Relaxed structures: Fm-3m HfC(100) on R-3m RbPrSe2(10-14)

12 cells of HfC(100) on 3 of RbPrSe2(10-14), with [011] along [20-2-1]; the film is strained by +0.2% and −4.4% in the plane and +0.8% along its normal. The learned potential PET-MAD placed the film on the substrate, for up to three pairs of terminations. DFT then relaxed up to 6 Å on each side of the interface, with the rest of the substrate held and the rest of the film rigid, and the same atoms of each slab alone.

The interface (60 C, 60 Hf, 18 Pr, 18 Rb and 36 Se atoms), relaxed in r2SCAN+rVV10:
192
Lattice="0 9.3979 0 -13.1334 0 0 0 0 43.2" pbc="T T F"
Se -13.13 1.775 7.311
Se -8.753 1.775 7.311
Se -4.375 1.775 7.311
Rb -10.939 8.479 7.375
Rb -6.561 8.479 7.375
Rb -2.183 8.479 7.375
Pr -10.945 3.685 7.693
Pr -6.567 3.685 7.693
Pr -2.189 3.685 7.693
Se -8.755 5.785 7.702
Se -4.378 5.785 7.702
Se 0 5.785 7.702
Se -10.945 3.831 10.603
Se -6.567 3.831 10.603
Se -2.189 3.831 10.603
Rb -13.132 1.173 10.705
Rb -8.754 1.173 10.705
Rb -4.377 1.173 10.705
Pr -8.757 5.929 10.695
Pr -4.379 5.929 10.695
Pr -0.002 5.929 10.695
Se -10.949 7.962 10.891
Se -6.571 7.962 10.891
Se -2.193 7.962 10.891
Se -8.756 5.931 13.75
Se -4.378 5.931 13.75
Se 0 5.931 13.75
Rb -10.944 3.28 13.942
Rb -6.567 3.28 13.942
Rb -2.189 3.28 13.942
Pr -10.944 7.979 13.942
Pr -6.567 7.979 13.942
Pr -2.189 7.979 13.942
Se -8.756 0.629 14.135
Se -4.378 0.629 14.135
Se 0 0.629 14.135
Se -10.944 7.97 16.946
Se -6.567 7.97 16.946
Se -2.189 7.97 16.946
Pr -8.756 0.62 17.138
Pr -4.378 0.62 17.138
Pr 0 0.62 17.138
Rb -8.756 5.319 17.138
Rb -4.378 5.319 17.138
Rb 0 5.319 17.138
Se -10.944 2.668 17.331
Se -6.567 2.668 17.331
Se -2.189 2.668 17.331
Se -13.129 0.647 20.149
Se -8.755 0.638 20.125
Se -4.38 0.648 20.149
Pr -10.924 2.699 20.342
Pr -6.586 2.699 20.342
Rb -10.925 7.376 20.292
Rb -6.584 7.376 20.292
Pr -2.188 2.703 20.377
Rb -2.188 7.381 20.38
Se -13.11 4.735 20.527
Se -8.755 4.72 20.456
Se -4.4 4.735 20.528
Rb -8.755 0.075 23.429
Se -10.877 2.719 23.401
Se -6.633 2.719 23.401
Se -2.187 2.791 23.385
Rb -13.115 0.086 23.474
Rb -4.395 0.086 23.474
Pr -13.016 4.794 23.517
Pr -8.755 4.805 23.521
Pr -4.493 4.794 23.516
Se -10.866 6.826 23.582
Se -6.644 6.825 23.582
Se -2.188 6.702 23.806
C -8.758 4.815 26.237
C -12.117 4.813 26.392
C -5.399 4.813 26.394
Hf -10.446 6.417 26.404
Hf -7.069 6.417 26.405
C -8.758 1.661 26.531
Hf -10.44 3.218 26.451
Hf -7.075 3.219 26.452
C -8.758 7.977 26.54
C -12.072 1.662 26.579
C -5.445 1.662 26.58
C -2.192 4.791 26.626
Hf -3.785 6.412 26.608
Hf -0.597 6.412 26.607
C -12.083 7.979 26.587
C -5.434 7.979 26.588
Hf -10.413 0.118 26.674
Hf -7.103 0.118 26.674
C -2.192 1.661 26.652
Hf -3.793 3.227 26.661
Hf -0.589 3.227 26.66
C -2.192 8.001 26.674
Hf -3.819 0.124 26.752
Hf -0.564 0.124 26.752
C -10.394 3.269 28.81
C -7.121 3.269 28.811
Hf -8.758 4.822 28.818
C -10.396 6.369 28.819
C -7.12 6.369 28.819
C -10.396 0.119 28.88
C -7.12 0.119 28.881
C -3.839 0.122 28.934
C -0.543 0.122 28.934
Hf -12.028 1.7 28.907
Hf -8.758 1.708 28.865
Hf -5.487 1.7 28.907
Hf -2.191 1.691 28.947
C -3.843 3.256 28.889
C -0.539 3.257 28.888
Hf -12.022 4.823 28.855
Hf -5.494 4.823 28.856
Hf -2.191 4.825 28.905
C -3.839 6.38 28.877
C -0.543 6.38 28.877
Hf -12.029 7.932 28.897
Hf -8.758 7.924 28.857
Hf -5.487 7.932 28.898
Hf -2.191 7.94 28.939
Hf -10.399 0.12 31.213
Hf -7.116 0.12 31.213
Hf -3.833 0.12 31.213
Hf -0.549 0.12 31.213
C -12.041 1.686 31.213
C -8.758 1.686 31.213
C -5.474 1.686 31.213
C -2.191 1.686 31.213
Hf -10.399 3.252 31.213
Hf -7.116 3.252 31.213
Hf -3.833 3.252 31.213
Hf -0.549 3.252 31.213
C -12.041 4.819 31.213
C -8.758 4.819 31.213
C -5.474 4.819 31.213
C -2.191 4.819 31.213
Hf -10.399 6.385 31.213
Hf -7.116 6.385 31.213
Hf -3.833 6.385 31.213
Hf -0.549 6.385 31.213
C -12.041 7.951 31.213
C -8.758 7.951 31.213
C -5.474 7.951 31.213
C -2.191 7.951 31.213
Hf -12.04 1.688 33.502
Hf -8.757 1.688 33.502
Hf -5.474 1.688 33.502
Hf -2.19 1.688 33.502
Hf -12.04 4.82 33.502
Hf -8.757 4.82 33.502
Hf -5.474 4.82 33.502
Hf -2.19 4.82 33.502
Hf -12.04 7.953 33.502
Hf -8.757 7.953 33.502
Hf -5.474 7.953 33.502
Hf -2.19 7.953 33.502
C -10.401 0.118 33.562
C -7.118 0.118 33.562
C -3.835 0.118 33.562
C -0.551 0.118 33.562
C -10.401 3.251 33.562
C -7.118 3.251 33.562
C -3.835 3.251 33.562
C -0.551 3.251 33.562
C -10.401 6.383 33.562
C -7.118 6.383 33.562
C -3.835 6.383 33.562
C -0.551 6.383 33.562
Hf -10.4 0.12 35.779
Hf -7.116 0.12 35.779
Hf -3.833 0.12 35.779
Hf -0.55 0.12 35.779
Hf -10.4 3.252 35.779
Hf -7.116 3.252 35.779
Hf -3.833 3.252 35.779
Hf -0.55 3.252 35.779
Hf -10.4 6.385 35.779
Hf -7.116 6.385 35.779
Hf -3.833 6.385 35.779
Hf -0.55 6.385 35.779
C -12.041 1.685 35.867
C -8.758 1.685 35.867
C -5.475 1.685 35.867
C -2.192 1.685 35.867
C -12.041 4.818 35.867
C -8.758 4.818 35.867
C -5.475 4.818 35.867
C -2.192 4.818 35.867
C -12.041 7.95 35.867
C -8.758 7.95 35.867
C -5.475 7.95 35.867
C -2.192 7.95 35.867

The strained slab of Fm-3m HfC(100) alone (60 C and 60 Hf atoms), relaxed in r2SCAN+rVV10:
120
Lattice="0 9.3979 0 -13.1334 0 0 0 0 22.4" pbc="T T F"
C -12.041 1.703 6.536
C -8.757 1.703 6.536
C -5.474 1.703 6.536
C -2.191 1.703 6.536
C -12.041 4.836 6.536
C -8.757 4.836 6.536
C -5.474 4.836 6.536
C -2.191 4.836 6.536
C -12.041 7.968 6.536
C -8.757 7.968 6.536
C -5.474 7.968 6.536
C -2.191 7.968 6.536
Hf -10.398 0.137 6.609
Hf -7.115 0.137 6.609
Hf -3.832 0.137 6.609
Hf -0.548 0.137 6.609
Hf -10.398 3.27 6.609
Hf -7.115 3.27 6.609
Hf -3.832 3.27 6.609
Hf -0.548 3.27 6.609
Hf -10.398 6.402 6.609
Hf -7.115 6.402 6.609
Hf -3.832 6.402 6.609
Hf -0.548 6.402 6.609
C -10.399 0.137 8.856
C -7.115 0.137 8.856
C -3.832 0.137 8.856
C -0.549 0.137 8.856
Hf -12.04 1.703 8.883
Hf -8.757 1.703 8.883
Hf -5.474 1.703 8.883
Hf -2.19 1.703 8.883
C -10.399 3.27 8.856
C -7.115 3.27 8.856
C -3.832 3.27 8.856
C -0.549 3.27 8.856
Hf -12.04 4.836 8.883
Hf -8.757 4.836 8.883
Hf -5.474 4.836 8.883
Hf -2.19 4.836 8.883
C -10.399 6.402 8.856
C -7.115 6.402 8.856
C -3.832 6.402 8.856
C -0.549 6.402 8.856
Hf -12.04 7.969 8.883
Hf -8.757 7.969 8.883
Hf -5.474 7.969 8.883
Hf -2.19 7.969 8.883
Hf -10.399 0.137 11.2
Hf -7.115 0.137 11.2
Hf -3.832 0.137 11.2
Hf -0.548 0.137 11.2
C -12.04 1.703 11.2
C -8.757 1.703 11.2
C -5.473 1.703 11.2
C -2.19 1.703 11.2
Hf -10.399 3.27 11.2
Hf -7.115 3.27 11.2
Hf -3.832 3.27 11.2
Hf -0.548 3.27 11.2
C -12.04 4.836 11.2
C -8.757 4.836 11.2
C -5.473 4.836 11.2
C -2.19 4.836 11.2
Hf -10.399 6.402 11.2
Hf -7.115 6.402 11.2
Hf -3.832 6.402 11.2
Hf -0.548 6.402 11.2
C -12.04 7.969 11.2
C -8.757 7.969 11.2
C -5.473 7.969 11.2
C -2.19 7.969 11.2
C -10.4 0.136 13.55
C -7.117 0.136 13.55
C -3.834 0.136 13.55
C -0.55 0.136 13.55
Hf -12.039 1.705 13.489
Hf -8.756 1.705 13.489
Hf -5.473 1.705 13.489
Hf -2.189 1.705 13.489
C -10.4 3.268 13.55
C -7.117 3.268 13.55
C -3.834 3.268 13.55
C -0.55 3.268 13.55
Hf -12.039 4.838 13.489
Hf -8.756 4.838 13.489
Hf -5.473 4.838 13.489
Hf -2.189 4.838 13.489
C -10.4 6.401 13.55
C -7.117 6.401 13.55
C -3.834 6.401 13.55
C -0.55 6.401 13.55
Hf -12.039 7.97 13.489
Hf -8.756 7.97 13.489
Hf -5.473 7.97 13.489
Hf -2.189 7.97 13.489
Hf -10.399 0.137 15.766
Hf -7.115 0.137 15.766
Hf -3.832 0.137 15.766
Hf -0.549 0.137 15.766
Hf -10.399 3.27 15.766
Hf -7.115 3.27 15.766
Hf -3.832 3.27 15.766
Hf -0.549 3.27 15.766
Hf -10.399 6.402 15.766
Hf -7.115 6.402 15.766
Hf -3.832 6.402 15.766
Hf -0.549 6.402 15.766
C -12.041 1.702 15.855
C -8.757 1.702 15.855
C -5.474 1.702 15.855
C -2.191 1.702 15.855
C -12.041 4.835 15.855
C -8.757 4.835 15.855
C -5.474 4.835 15.855
C -2.191 4.835 15.855
C -12.041 7.968 15.855
C -8.757 7.968 15.855
C -5.474 7.968 15.855
C -2.191 7.968 15.855
